Relaxed point defects in ZnBeSi2N4 (I-4)

Each is one defect in a periodic cell, named by the atoms that it adds and removes. Nearby atoms may have rearranged, and its site needn't be the most stable one. Unless it was free, the lattice is the bulk crystal's, which may come from another functional.

One interstitial O atom (Be12N48OSi24Zn12, charge -2), loosely relaxed in r2SCAN:
97
Lattice="-6.3597 -6.3597 -4.1283 6.3597 -6.3597 -4.1283 4.2398 -4.2398 8.2566" pbc="T T T"
N 1.207 -11.616 -7.171
Be 0.015 -10.659 -6.174
N 0.938 -9.619 -5.251
N 0.998 -13.647 -5.22
Si 0.082 -8.428 -4.199
Si 0.016 -12.718 -4.122
Zn -2.074 -10.579 -4.125
Zn 2.134 -10.616 -4.116
Si 4.272 -8.483 -4.133
Zn -2.121 -6.354 -4.112
Zn 2.174 -6.337 -4.028
N 3.319 -13.711 -3.012
N 0.942 -11.758 -3.006
N -0.894 -9.451 -3.023
N 3.327 -9.46 -3.026
N -3.308 -7.516 -3.01
N 5.193 -7.509 -3.008
N -0.902 -5.233 -3.015
N 3.348 -5.215 -2.988
N 0.936 -7.559 -2.824
Be 2.129 -12.717 -2.052
Si 0.012 -10.594 -2.07
Si 4.243 -10.593 -2.058
Be -2.076 -8.489 -2.074
Be 6.368 -8.476 -2.058
Si -4.226 -6.37 -2.062
Be -2.125 -4.232 -2.06
Be 2.111 -8.479 -2.017
Si 0.015 -6.382 -2.024
Si 4.259 -6.379 -2.041
Be 2.104 -4.257 -2.032
N 3.114 -15.776 -1.103
N -1.132 -11.538 -1.11
N 3.098 -11.523 -1.108
N 1.143 -9.705 -1.074
N 5.398 -9.651 -1.131
N -1.152 -7.29 -1.068
N 3.13 -7.298 -1.071
N 5.388 -5.456 -1.094
N -3.088 -5.448 -1.096
N 1.148 -5.432 -1.067
N -1.1 -3.08 -1.082
N 3.045 -3.112 -1.099
Si 6.383 -10.602 -0.054
Zn 4.207 -12.765 -0.037
Si 2.122 -10.619 0.024
Zn -4.223 -8.491 -0.001
Zn 0.015 -8.486 -0.005
Zn 4.257 -8.511 0.038
Si -2.123 -6.366 0.016
Si 2.141 -6.365 0.011
Zn 0.015 -4.253 0.034
Si 2.129 -2.132 0.008
Zn 0.003 -0.009 -0.001
N 5.462 -11.642 0.88
N 3.032 -13.875 1.101
N 1.168 -11.607 1.096
N -1.182 -9.634 1.102
N 3.033 -9.624 1.109
N 7.291 -9.624 1.087
N 1.203 -7.342 1.107
N 5.448 -7.332 1.094
N -1.193 -5.39 1.121
N 3.078 -5.381 1.097
N 1.209 -3.1 1.119
Si 2.057 -12.771 2.072
Be 4.368 -10.768 2.145
Be 0.013 -10.607 2.069
Be 8.499 -10.632 2.073
Si -2.105 -8.496 2.066
Si 2.13 -8.49 2.074
Si 6.385 -8.46 2.061
Be 0.016 -6.368 2.07
Be 4.249 -6.367 2.066
Si 2.158 -4.243 2.056
Si 6.259 -12.642 2.152
N 7.649 -11.79 3.006
N 0.983 -9.404 3.035
N -0.967 -7.578 3.016
N 3.245 -7.542 3.04
N 7.541 -7.544 3.018
N 1.024 -5.163 2.991
N 3.285 -3.318 3.027
N 3.058 -11.887 3.076
O 5.282 -11.609 3.118
N 5.283 -9.247 3.063
Si 4.253 -8.46 4.139
Si 8.491 -8.49 4.128
Zn 6.356 -6.384 4.112
Si 4.257 -4.256 4.125
Si 0.015 -8.471 4.155
Zn 2.091 -6.37 4.163
N 3.341 -5.236 5.224
N 0.914 -7.492 5.272
N 5.174 -7.495 5.256
Si 4.252 -6.369 6.207
N 5.391 -5.437 7.165

One interstitial O atom (Be12N48OSi24Zn12), loosely relaxed in r2SCAN:
97
Lattice="-6.3597 -6.3597 -4.1283 6.3597 -6.3597 -4.1283 4.2398 -4.2398 8.2566" pbc="T T T"
N 1.195 -11.58 -7.16
Be 0.001 -10.616 -6.192
N -3.246 -9.419 -5.245
N 0.967 -9.42 -5.206
Zn 2.241 -10.591 -4.239
Zn -2.084 -10.613 -4.144
Si -0.022 -8.467 -4.111
Si 4.23 -8.493 -4.132
Zn 2.115 -6.359 -4.128
N 1.422 -12.167 -3.3
O 0.29 -11.243 -3.117
N -3.32 -7.501 -3.064
N 3.371 -13.752 -3.031
N 3.301 -9.469 -3.018
N -1.072 -9.301 -2.98
N 0.936 -7.506 -3.02
N 5.159 -7.521 -3.046
N -0.904 -5.23 -3.039
N 3.314 -5.233 -3.02
Si 4.233 -10.604 -2.052
Be 2.118 -8.474 -2.063
Be 6.369 -8.521 -2.114
Be -2.188 -8.403 -2.065
Si -4.241 -6.385 -2.102
Si 0.012 -6.363 -2.062
Si 4.248 -6.381 -2.076
Be -2.101 -4.269 -2.088
Be 2.131 -4.244 -2.066
Be 2.24 -12.827 -2.028
Si -0.225 -10.346 -1.885
N 7.324 -7.384 -1.229
N -3.043 -5.476 -1.182
N 3.101 -15.771 -1.086
N 3.099 -11.524 -1.081
N 5.38 -9.678 -1.103
N 1.115 -9.637 -1.064
N -1.118 -7.284 -1.088
N 3.108 -7.296 -1.099
N 5.403 -5.469 -1.138
N 1.153 -5.438 -1.103
N -1.148 -3.066 -1.103
N -1.192 -11.486 -1.018
Si 6.419 -6.437 -0.078
Zn 0.005 -12.706 -0.001
Zn 4.246 -12.719 0.017
Si 2.113 -10.596 0.011
Si 6.364 -10.596 0.004
Zn 4.26 -8.471 0.013
Zn 8.463 -8.466 -0.005
Si -2.108 -6.367 -0.005
Si 2.138 -6.355 0.002
Zn -0.005 -4.259 -0.008
Si 2.126 -2.144 -0.018
Zn 0.002 -0.012 0.005
Zn -0.016 -8.437 0.079
N 3.056 -13.865 1.111
N 1.195 -11.577 1.112
N 5.438 -11.577 1.109
N -1.19 -9.638 1.139
N 3.05 -9.609 1.103
N 7.29 -9.616 1.11
N 1.208 -7.32 1.122
N 5.469 -7.315 1.105
N -1.203 -5.379 1.109
N 3.073 -5.377 1.104
N 1.205 -3.136 1.073
Si 2.128 -12.721 2.062
Si 6.347 -12.723 2.073
Be 0.003 -10.613 2.076
Be 4.247 -10.592 2.062
Be 8.463 -10.606 2.088
Si -2.101 -8.498 2.094
Si 2.132 -8.471 2.074
Si 6.378 -8.467 2.068
Be 0.003 -6.348 2.078
Be 4.252 -6.339 2.062
Si 2.129 -4.244 2.064
N 3.272 -11.786 3.01
N 7.486 -11.801 3.034
N 0.989 -9.4 3.029
N 5.231 -9.396 3.02
N -0.972 -7.547 3.038
N 3.272 -7.541 3.031
N 0.985 -5.166 3.029
N 7.515 -7.556 3.05
N 3.238 -3.308 3.053
Zn 2.13 -10.602 4.118
Si 0.007 -8.478 4.135
Si 4.253 -8.476 4.125
Si 8.484 -8.489 4.149
Zn 2.115 -6.363 4.136
Si 4.177 -4.228 4.198
N 0.925 -7.501 5.242
N 5.169 -7.494 5.23
N 3.275 -5.224 5.279
Si 4.232 -6.372 6.203
N 5.378 -5.447 7.155

One interstitial O atom (Be12N48OSi24Zn12, charge +2, atomic moments summing to 1.5 μB), loosely relaxed in r2SCAN:
97
Lattice="-6.3597 -6.3597 -4.1283 6.3597 -6.3597 -4.1283 4.2398 -4.2398 8.2566" pbc="T T T"
N 1.173 -11.569 -7.149
Be -0.027 -10.606 -6.208
N -3.281 -9.395 -5.253
N 0.968 -13.606 -5.211
N 0.951 -9.398 -5.238
Zn 2.143 -10.549 -4.168
Si 4.241 -8.453 -4.165
Si -0.034 -8.455 -4.146
O 0.622 -11.57 -3.222
N 3.363 -13.852 -3.105
N -0.991 -9.409 -3.044
N 3.319 -9.443 -3.039
N -3.337 -7.483 -3.024
N 0.906 -7.498 -3.038
N 5.154 -7.496 -3.039
N -0.951 -5.208 -3.029
N 3.269 -5.235 -3.044
Be 2.126 -13.351 -2.173
Si -0.109 -10.532 -2.078
Si 4.399 -10.451 -2.134
Be -2.154 -8.454 -2.08
Be 2.098 -8.454 -2.086
Be 6.385 -8.441 -2.084
Si 4.186 -6.372 -2.098
Si -4.253 -6.341 -2.066
Si -0.016 -6.348 -2.08
Be -2.121 -4.226 -2.073
Be 2.096 -4.232 -2.082
N 2.493 -11.885 -1.763
N 5.306 -5.426 -1.158
N 3.101 -15.786 -1.111
N -1.147 -11.535 -1.131
N 1.122 -9.692 -1.147
N 5.447 -9.593 -1.1
N -1.146 -7.277 -1.113
N 3.066 -7.302 -1.12
N -3.128 -5.435 -1.071
N 1.125 -5.428 -1.118
N -1.146 -3.042 -1.118
N 3.293 -11.284 -0.934
Si 6.24 -6.363 -0.079
Si 6.372 -10.603 -0.013
Zn -0.023 -8.462 -0.011
Zn 4.217 -8.459 -0.011
Si -2.124 -6.371 -0.01
Si 2.098 -6.357 -0.016
Zn 0.005 -4.234 -0.03
Zn 4.199 -4.225 -0.026
Si 2.109 -2.11 -0.01
Zn 0.002 -0.008 0.004
Zn 4.308 -12.795 0.073
Si 2.04 -10.461 0.109
N 3.008 -13.854 1.063
N 1.184 -11.575 1.076
N 5.416 -11.562 1.089
N -1.158 -9.667 1.083
N 7.278 -9.632 1.092
N 3.028 -9.548 1.139
N 1.166 -7.329 1.094
N 5.424 -7.328 1.095
N -1.219 -5.377 1.114
N 3.036 -5.387 1.081
N 1.184 -3.094 1.094
Si 6.289 -8.54 2.035
Si 2.111 -4.251 2.04
Si 2.098 -12.717 2.051
Si 6.346 -12.709 2.061
Be -0.017 -10.612 2.069
Be 4.205 -10.59 2.075
Be 8.474 -10.608 2.051
Si -2.077 -8.563 2.058
Si 2.092 -8.426 2.098
Be -0.004 -6.361 2.057
Be 4.208 -6.354 2.057
N 3.234 -11.78 2.997
N 7.483 -11.78 3.01
N 0.967 -9.398 3.026
N 5.161 -9.424 3.01
N 7.437 -7.667 3.01
N -0.992 -7.565 3.009
N 3.246 -7.518 3.034
N 0.963 -5.174 3.005
N 3.259 -3.334 2.999
Zn 2.079 -2.186 4.04
Zn 2.104 -10.594 4.125
Zn 6.321 -10.602 4.107
Si -0.006 -8.483 4.134
Si 4.215 -8.468 4.125
Si 8.461 -8.535 4.129
Zn 6.367 -6.366 4.089
Zn 2.1 -6.345 4.137
Si 4.23 -4.257 4.116
N 0.908 -7.493 5.233
N 5.166 -7.491 5.208
N 3.303 -5.216 5.224
Si 4.24 -6.355 6.177
N 5.372 -5.426 7.144

One interstitial O atom (Be12N48OSi24Zn12, charge +4), loosely relaxed in r2SCAN:
97
Lattice="-6.3597 -6.3597 -4.1283 6.3597 -6.3597 -4.1283 4.2398 -4.2398 8.2566" pbc="T T T"
N 1.173 -11.567 -7.164
Be -0.005 -10.637 -6.183
N 0.961 -9.404 -5.25
N 0.986 -13.621 -5.226
N -3.289 -9.406 -5.243
Zn 2.165 -10.533 -4.22
Si 4.247 -8.405 -4.202
Si -0.018 -8.472 -4.145
N 3.287 -13.71 -3.07
N -0.923 -9.484 -3.05
N 3.307 -9.407 -3.08
O 0.857 -11.799 -3.033
N -3.327 -7.494 -3.033
N 0.906 -7.504 -3.035
N 5.16 -7.478 -3.047
N -0.959 -5.211 -3.029
N 3.278 -5.228 -3.038
Be 1.86 -13.133 -2.26
Si 4.47 -10.366 -2.278
Si -0.071 -10.587 -2.055
Be -2.154 -8.47 -2.082
Be 2.117 -8.412 -2.106
Be 6.398 -8.418 -2.11
Si -0.021 -6.35 -2.088
Si 4.208 -6.355 -2.088
Si -4.246 -6.345 -2.091
Be -2.117 -4.218 -2.095
Be 2.093 -4.234 -2.081
N 2.899 -12.337 -1.172
N 1.159 -9.713 -1.155
N 3.078 -15.756 -1.13
N -1.146 -11.538 -1.123
N 3.211 -11.189 -1.104
N 5.422 -9.597 -1.118
N -1.161 -7.288 -1.12
N 3.076 -7.286 -1.126
N -3.125 -5.419 -1.111
N 1.122 -5.435 -1.124
N 5.355 -5.418 -1.116
N -1.153 -3.027 -1.128
Si 6.269 -6.413 -0.072
Zn 0.035 -4.207 -0.077
Zn 4.23 -16.943 -0.022
Si 6.354 -10.612 -0.037
Zn 4.205 -8.459 -0.03
Zn -0.037 -8.432 -0.003
Si -2.133 -6.338 -0.049
Si 2.103 -6.348 -0.021
Zn 4.198 -4.234 -0.014
Si 2.103 -2.105 -0.015
Zn 4.37 -12.93 0.177
Si 1.926 -10.397 0.203
N 2.971 -13.871 1.081
N 1.155 -11.588 1.092
N 5.39 -11.572 1.069
N -1.195 -9.617 1.071
N 3.034 -9.559 1.134
N 7.25 -9.638 1.072
N 1.174 -7.332 1.084
N 5.405 -7.34 1.085
N -1.211 -5.364 1.078
N 3.031 -5.381 1.086
N 1.174 -3.083 1.09
Be 8.465 -10.592 2.026
Si 6.254 -8.561 2.031
Si 2.101 -4.243 2.033
Si 2.081 -12.722 2.078
Si 6.358 -12.702 2.05
Be -0.061 -10.592 2.097
Be 4.193 -10.611 2.087
Si -2.122 -8.515 2.054
Si 2.097 -8.41 2.105
Be 0.013 -6.352 2.051
Be 4.198 -6.355 2.054
N 3.232 -11.798 3.008
N 7.475 -11.749 2.987
N 0.968 -9.399 3.012
N 5.139 -9.448 3.009
N 7.379 -7.658 2.987
N -0.981 -7.557 2.989
N 3.251 -7.516 3.032
N 0.955 -5.172 2.99
N 3.255 -3.314 3
Zn 2.106 -10.596 4.124
Zn 6.32 -10.595 4.116
Si 0.007 -8.489 4.127
Si 4.209 -8.477 4.127
Si 8.419 -8.521 4.099
Zn 6.33 -6.387 4.109
Zn 2.101 -6.334 4.128
Si 4.221 -4.245 4.11
Zn 2.073 -2.182 4.061
N 0.91 -7.485 5.218
N 5.156 -7.503 5.217
N 3.301 -5.206 5.214
Si 4.237 -6.347 6.165
N 5.365 -5.415 7.138

One interstitial O atom (Be12N48OSi24Zn12, charge +1, atomic moments summing to 0.7 μB), loosely relaxed in r2SCAN:
97
Lattice="-6.3597 -6.3597 -4.1283 6.3597 -6.3597 -4.1283 4.2398 -4.2398 8.2566" pbc="T T T"
N 1.177 -11.566 -7.144
Be -0.022 -10.6 -6.203
N 0.966 -13.607 -5.208
N -3.281 -9.398 -5.247
N 0.957 -9.407 -5.225
Si 4.244 -8.444 -4.153
Zn 2.162 -10.562 -4.116
Si -0.03 -8.463 -4.141
Zn -6.351 -6.361 -4.123
O 0.589 -11.583 -3.215
N 3.36 -13.87 -3.101
N -0.993 -9.411 -3.038
N 3.32 -9.388 -3.038
N -3.339 -7.481 -3.021
N 0.901 -7.497 -3.034
N 5.166 -7.478 -3.042
N -0.951 -5.21 -3.027
N 3.267 -5.23 -3.048
Be 2.139 -13.242 -2.149
N 2.68 -11.783 -2.058
Si -0.11 -10.54 -2.071
Si 4.29 -10.515 -2.111
Be -2.154 -8.45 -2.071
Be 2.112 -8.459 -2.092
Be 6.364 -8.463 -2.079
Si -0.02 -6.35 -2.071
Si 4.187 -6.369 -2.102
Si -4.252 -6.337 -2.055
Be -2.127 -4.231 -2.06
Be 2.093 -4.235 -2.08
N 5.303 -5.425 -1.157
N 3.098 -15.79 -1.108
N -1.157 -11.539 -1.126
N 1.121 -9.712 -1.146
N 5.435 -9.606 -1.129
N -1.149 -7.28 -1.107
N 3.07 -7.295 -1.117
N -3.122 -5.434 -1.069
N 1.126 -5.426 -1.117
N -1.145 -3.037 -1.11
N 3.295 -11.294 -0.892
Si 6.231 -6.369 -0.079
Si 6.351 -10.598 -0.025
Zn -0.016 -8.474 -0.013
Zn 4.216 -8.486 -0.025
Si -2.126 -6.369 0.014
Si 2.096 -6.36 -0.015
Zn -0.004 -4.236 -0.014
Zn 4.2 -4.228 -0.019
Si 2.109 -2.112 -0.004
Zn 4.274 -12.765 0.052
Si 2.067 -10.515 0.083
N 3.011 -13.862 1.074
N 1.174 -11.581 1.089
N 5.42 -11.567 1.097
N -1.158 -9.673 1.089
N 3.02 -9.564 1.137
N 7.269 -9.63 1.088
N 1.168 -7.335 1.093
N 5.413 -7.336 1.093
N -1.188 -5.38 1.112
N 3.033 -5.389 1.084
N 1.188 -3.095 1.095
Si 6.3 -8.529 2.036
Be -0.01 -6.35 2.049
Si 2.108 -4.251 2.045
Si 2.098 -12.722 2.051
Si 6.344 -12.71 2.064
Be -0.013 -10.617 2.065
Be 4.208 -10.592 2.068
Be 8.465 -10.607 2.051
Si -2.083 -8.562 2.059
Si 2.092 -8.441 2.09
Be 4.203 -6.361 2.056
N 3.234 -11.786 3.003
N 7.487 -11.776 3.009
N 0.964 -9.4 3.031
N 5.169 -9.418 3.013
N -0.999 -7.566 3.014
N 7.451 -7.638 3.003
N 3.241 -7.526 3.033
N 0.966 -5.174 3.01
N 3.255 -3.334 3.004
Zn 2.103 -10.595 4.125
Zn 6.32 -10.606 4.107
Si -0.01 -8.476 4.135
Si 4.214 -8.47 4.126
Si 8.461 -8.524 4.124
Zn 6.366 -6.365 4.092
Zn 2.097 -6.348 4.137
Si 4.227 -4.256 4.12
Zn 2.077 -2.18 4.055
N 0.91 -7.495 5.237
N 5.163 -7.491 5.21
N 3.301 -5.219 5.226
Si 4.236 -6.357 6.181
N 5.372 -5.43 7.148

One interstitial O atom (Be12N48OSi24Zn12, charge +3, atomic moments summing to 0.7 μB), loosely relaxed in r2SCAN:
97
Lattice="-6.3597 -6.3597 -4.1283 6.3597 -6.3597 -4.1283 4.2398 -4.2398 8.2566" pbc="T T T"
N 1.17 -11.57 -7.163
Be -0.011 -10.63 -6.188
N 0.958 -9.403 -5.251
N 0.978 -13.627 -5.234
N -3.285 -9.404 -5.246
Zn 2.163 -10.537 -4.219
Si 4.241 -8.416 -4.194
Si -0.018 -8.469 -4.146
N 3.288 -13.776 -3.117
N -0.923 -9.482 -3.056
N 3.299 -9.407 -3.08
O 0.859 -11.772 -3.046
N -3.33 -7.496 -3.037
N 0.904 -7.497 -3.04
N 5.157 -7.481 -3.049
N -0.957 -5.207 -3.034
N 3.281 -5.229 -3.035
Be 1.968 -13.161 -2.232
Si 4.411 -10.399 -2.227
Si -0.061 -10.578 -2.055
Be -2.154 -8.474 -2.081
Be 2.107 -8.418 -2.105
Be 6.389 -8.434 -2.106
Si -4.251 -6.35 -2.089
Si 4.21 -6.36 -2.086
Si -0.023 -6.347 -2.086
Be -2.121 -4.221 -2.092
Be 2.092 -4.234 -2.08
N 3.083 -15.765 -1.13
N 2.885 -12.298 -1.144
N -1.136 -11.542 -1.128
N 1.141 -9.688 -1.147
N 5.42 -9.594 -1.122
N -1.159 -7.284 -1.126
N 3.075 -7.289 -1.124
N -3.127 -5.426 -1.111
N 1.119 -5.43 -1.124
N 5.356 -5.424 -1.112
N -1.156 -3.027 -1.131
N 3.193 -11.11 -1.028
Si 6.284 -6.407 -0.063
Zn 0.005 -4.223 -0.059
Si 6.351 -10.605 -0.04
Zn 4.211 -8.452 -0.018
Zn -0.038 -8.438 -0.007
Si -2.147 -6.361 -0.037
Si 2.096 -6.352 -0.022
Zn 4.2 -4.235 -0.016
Si 2.102 -2.111 -0.017
Zn 4.344 -12.907 0.144
Si 1.981 -10.401 0.171
N 2.984 -13.878 1.092
N 1.176 -11.573 1.086
N 5.385 -11.572 1.065
N -1.185 -9.635 1.069
N 7.251 -9.64 1.072
N 1.164 -7.325 1.088
N 5.416 -7.335 1.09
N -1.237 -5.369 1.092
N 3.033 -5.388 1.079
N 1.173 -3.092 1.083
N 3.029 -9.531 1.155
Si 6.351 -12.701 2.047
Be 8.463 -10.593 2.027
Si 6.271 -8.554 2.033
Si -2.127 -8.522 2.028
Be -0.008 -6.349 2.044
Si 2.102 -4.25 2.027
Si 2.086 -12.717 2.072
Be -0.047 -10.593 2.079
Be 4.192 -10.593 2.087
Si 2.091 -8.404 2.11
Be 4.205 -6.353 2.053
N 3.233 -11.792 3.008
N 7.473 -11.755 2.986
N 0.963 -9.394 3.019
N 5.147 -9.437 3.01
N 7.402 -7.659 2.988
N -0.994 -7.562 2.984
N 3.248 -7.506 3.038
N 0.95 -5.171 2.988
N 3.258 -3.334 2.983
Zn 2.078 -2.196 4.042
Zn 2.103 -10.593 4.122
Zn 6.324 -10.593 4.114
Si -0.006 -8.486 4.123
Si 4.211 -8.468 4.125
Si 8.432 -8.527 4.104
Zn 6.354 -6.38 4.106
Zn 2.096 -6.331 4.129
Si 4.226 -4.25 4.103
N 0.902 -7.485 5.216
N 5.162 -7.497 5.213
N 3.301 -5.207 5.212
Si 4.236 -6.348 6.164
N 5.367 -5.419 7.136
Zn 4.231 -4.23 8.235

One interstitial O atom (Be23N92OSi46Zn23, charge -1, atomic moments summing to 0.8 μB), loosely relaxed in r2SCAN:
185
Lattice="4.2398 8.4796 -8.2566 8.4796 -4.2398 8.2566 6.3597 -10.5995 -4.1283" pbc="T T T"
N 11.584 -3.051 -9.346
N 9.625 -1.194 -9.346
N 7.341 1.197 -9.348
Zn 12.729 -4.253 -8.241
Zn 8.491 -4.247 -8.241
Si 10.605 -2.125 -8.243
Zn 8.478 -0.003 -8.247
Si 6.356 2.12 -8.244
N 13.918 -3.079 -7.168
N 9.671 1.138 -7.15
N 11.529 -5.39 -7.137
N 9.677 -3.101 -7.14
N 7.287 -1.145 -7.145
N 11.524 -1.138 -7.145
N 7.279 3.101 -7.145
N 5.428 5.383 -7.148
Be 8.478 -6.369 -6.192
Be 12.823 -6.419 -6.161
Si 6.36 -4.243 -6.197
Si 10.606 -4.247 -6.18
Si 14.87 -4.193 -6.203
Be 8.482 -2.117 -6.182
Be 12.718 -2.121 -6.191
Si 6.356 -0.009 -6.187
Si 10.595 0.001 -6.183
Be 8.478 2.12 -6.187
Si 6.354 4.244 -6.184
Be 4.243 6.355 -6.176
N 9.485 3.318 -5.266
N 7.505 5.193 -5.263
N 11.526 -7.661 -5.176
N 7.493 -7.559 -5.229
N 9.453 -5.169 -5.229
N 13.764 -4.996 -5.192
N 7.498 -3.32 -5.234
N 11.726 -3.3 -5.218
N 5.207 -0.944 -5.242
N 9.456 -0.918 -5.221
N 13.695 -0.932 -5.225
N 7.496 0.911 -5.239
N 11.732 0.928 -5.224
N 5.198 3.315 -5.242
N 3.259 5.161 -5.223
Zn 6.309 2.079 -4.162
Si 8.493 4.249 -4.185
Si 8.464 -8.497 -4.126
Zn 6.357 -6.363 -4.131
Zn 10.583 -6.354 -4.108
Zn 14.87 -6.324 -4.053
Si 8.476 -4.245 -4.127
Si 12.727 -4.201 -4.109
Si 16.97 -4.228 -4.132
Zn 6.35 -2.132 -4.136
Zn 10.587 -2.112 -4.119
Zn 14.84 -2.125 -4.121
Si 4.219 -0.025 -4.138
Si 8.474 0.014 -4.106
Si 12.709 -0.003 -4.125
Zn 10.56 2.111 -4.108
Si 4.238 4.23 -4.113
N 7.561 3.214 -3.233
N 7.535 -9.465 -3.013
N 11.805 -9.444 -3.02
N 5.168 -7.5 -3.015
N 9.386 -7.509 -3.02
N 17.897 -7.507 -3.004
N 7.544 -5.223 -3.024
N 11.811 -5.224 -3.022
N 16.047 -5.206 -3.004
N 5.156 -3.268 -3.026
N 9.404 -3.269 -3.023
N 13.643 -3.234 -2.99
N 3.29 -1.003 -3.034
N 7.547 -1.01 -3.047
N 11.782 -0.975 -3.016
N 5.123 0.955 -3.038
N 9.375 0.999 -2.992
N 3.278 3.245 -3.042
N 9.398 5.225 -3.039
N 13.654 -7.545 -2.851
Si 8.476 -10.602 -2.062
Be 6.358 -8.484 -2.054
Be 10.609 -8.482 -2.075
Si 4.238 -6.358 -2.056
Si 8.47 -6.366 -2.063
Be 6.353 -4.24 -2.063
Be 10.6 -4.245 -2.066
Si 4.22 -2.133 -2.063
Si 8.473 -2.125 -2.068
Be 6.352 -0.054 -2.055
Be 2.087 -0.03 -2.064
Be 10.567 0.016 -2.062
Be 14.831 -0.004 -2.057
Si 4.154 2.062 -2.077
Si 12.705 2.108 -2.067
Be 10.602 4.231 -2.063
Be 14.836 -8.483 -2.021
Si 12.723 -6.361 -2.026
Si 16.974 -6.368 -2.045
Be 14.831 -4.223 -2.039
Si 12.709 -2.104 -2.045
Si 8.367 2.184 -2.002
N 9.613 -9.666 -1.11
N 13.859 -9.692 -1.086
N 7.331 -7.29 -1.1
N 11.56 -7.281 -1.085
N 15.838 -7.283 -1.08
N 5.375 -5.432 -1.097
N 9.611 -5.436 -1.105
N 13.863 -5.415 -1.077
N 3.084 -3.058 -1.098
N 7.332 -3.049 -1.107
N 11.574 -3.049 -1.096
N 5.351 -1.218 -1.101
N 9.616 -1.206 -1.106
N 13.857 -1.189 -1.086
N 7.279 1.011 -1.128
N 3.027 1.13 -1.11
N 11.582 1.177 -1.095
N 9.711 3.06 -1.111
O 7.353 3.267 -1.009
Si 6.405 2.154 -0.051
Si 10.6 -10.589 -0.015
Si 14.841 -10.609 0.003
Zn 8.474 -8.483 0
Zn 12.719 -8.48 -0.011
Si 6.356 -6.362 0.003
Si 10.58 -6.364 0.006
Si 14.844 -6.359 0.008
Zn 4.232 -4.239 0.011
Zn 8.474 -4.239 -0.01
Zn 12.708 -4.235 0.013
Si 2.112 -2.118 0.002
Si 6.354 -2.118 -0.003
Si 10.591 -2.121 0.001
Zn 4.256 0.024 0.006
Zn 8.479 -0.017 0.004
Zn 12.715 -0.003 0.016
Si 10.612 2.119 0.008
Zn 12.715 4.23 0.004
N 13.916 -11.586 1.103
N 11.528 -9.618 1.097
N 15.767 -9.626 1.106
N 9.659 -7.346 1.112
N 13.911 -7.343 1.101
N 7.295 -5.384 1.092
N 11.513 -5.386 1.102
N 5.434 -3.1 1.097
N 9.663 -3.104 1.099
N 13.908 -3.103 1.11
N 7.283 -1.153 1.111
N 3.04 -1.133 1.095
N 11.518 -1.145 1.107
N 9.674 1.138 1.104
Si 6.373 -4.239 2.047
Si 14.839 -12.727 2.062
Be 12.733 -10.59 2.06
Si 10.593 -8.489 2.062
Be 8.469 -6.366 2.068
Be 12.711 -6.37 2.058
Si 10.585 -4.247 2.058
Be 4.237 -2.107 2.051
Be 8.471 -2.12 2.061
Be 12.708 -2.123 2.065
Si 6.359 0.009 2.053
Si 10.595 0 2.068
N 13.704 -13.646 3.031
N 11.778 -11.758 3.021
N 13.701 -9.405 3.025
N 11.733 -7.563 3.022
N 9.45 -5.175 3.02
N 7.501 -3.313 3.019
N 11.725 -3.328 3.016
N 5.219 -0.923 3.019
N 9.454 -0.932 3.02
Si 12.713 -8.486 4.128
Zn 10.582 -6.375 4.12
Si 8.469 -4.25 4.122
Zn 6.359 -2.117 4.118
Zn 10.581 -2.135 4.111
N 11.79 -9.462 5.238
N 9.4 -7.51 5.233
N 7.55 -5.231 5.222
N 9.392 -3.272 5.225
N 9.6 -5.449 7.153
